Relaxed crystal structures

Na4AgVCl8 (Cmmm), relaxed in r2SCAN+rVV10:
{"group": "Cmmm", "cell": {"a": 7.698, "b": 10.883, "c": 7.908}, "sites": [["Na", "8m", 0.25, 0.25, 0.2461], ["Ag", "2a", 0, 0, 0], ["V", "2d", 0, 0, 0.5], ["Cl", "4i", 0, 0.2388, 0], ["Cl", "4j", 0, 0.2252, 0.5], ["Cl", "8o", 0.2208, 0, 0.2891]]}

Na3VCl6 (P21/c), relaxed in r2SCAN+rVV10:
{"group": "P2_1/n", "cell": {"a": 6.533, "b": 6.976, "c": 9.606, "beta": 90.75}, "sites": [["V", "2a", 0, 0, 0], ["Na", "2d", 0, 0, 0.5], ["Na", "4e", 0.5351, 0.9101, 0.2456], ["Cl", "4e", 0.1352, 0.0443, 0.2303], ["Cl", "4e", 0.7002, 0.1736, 0.0623], ["Cl", "4e", 0.1597, 0.2919, 0.9297]]}

VCl2 (Fd-3m), relaxed in r2SCAN+rVV10:
{"group": "Fd-3m", "origin": 2, "cell": {"a": 10.05}, "sites": [["V", "16d", 0.5, 0.5, 0.5], ["Cl", "32e", 0.2535, 0.2535, 0.2535]]}

VCl3 (Fddd), relaxed in r2SCAN+rVV10:
{"group": "Fddd", "origin": 2, "cell": {"a": 7.005, "b": 10.038, "c": 20.639}, "sites": [["V", "16g", 0.125, 0.125, 0.0386], ["Cl", "16e", 0.3529, 0.125, 0.125], ["Cl", "32h", 0.1215, 0.367, 0.2137]]}

AgVCl4 (Fdd2), relaxed in r2SCAN+rVV10:
{"group": "Fdd2", "cell": {"a": 12.317, "b": 10.816, "c": 7.843}, "sites": [["V", "8a", 0, 0, 0], ["Ag", "8a", 0, 0, 0.4811], ["Cl", "16b", 0.1623, 0.1368, 0.0106], ["Cl", "16b", 0.175, 0.1229, 0.4515]]}

AgVCl4 (Imma), relaxed in r2SCAN+rVV10:
{"group": "Imma", "cell": {"a": 7.385, "b": 7.055, "c": 11.313}, "sites": [["V", "4a", 0, 0, 0], ["Ag", "4c", 0.25, 0.25, 0.25], ["Cl", "8h", 0, 0.9923, 0.2077], ["Cl", "8i", 0.2262, 0.25, 0.9968]]}

VCl2 (Pnnm), relaxed in r2SCAN+rVV10:
{"group": "Pnnm", "cell": {"a": 5.98, "b": 5.653, "c": 3.621}, "sites": [["V", "2a", 0, 0, 0], ["Cl", "4g", 0.3346, 0.2612, 0]]}

VCl2 (Pnnm), relaxed in r2SCAN+rVV10:
{"group": "Pnnm", "cell": {"a": 6.135, "b": 5.695, "c": 10.574}, "sites": [["V", "2a", 0, 0, 0], ["V", "4f", 0, 0.5, 0.3273], ["Cl", "4g", 0.3363, 0.2359, 0], ["Cl", "8h", 0.3286, 0.2492, 0.3366]]}

NaVCl3 (Pnma), relaxed in r2SCAN+rVV10:
{"group": "Pnma", "cell": {"a": 6.839, "b": 9.383, "c": 6.396}, "sites": [["V", "4b", 0, 0, 0.5], ["Na", "4c", 0.0914, 0.25, 0.9653], ["Cl", "4c", 0.4643, 0.25, 0.1279], ["Cl", "8d", 0.3104, 0.0621, 0.6814]]}

NaVCl3 (Pnma), relaxed in r2SCAN+U:
{"group": "Pnma", "cell": {"a": 6.891, "b": 9.493, "c": 6.492}, "sites": [["V", "4b", 0, 0, 0.5], ["Na", "4c", 0.0878, 0.25, 0.9675], ["Cl", "4c", 0.4635, 0.25, 0.1261], ["Cl", "8d", 0.3089, 0.0622, 0.6842]]}
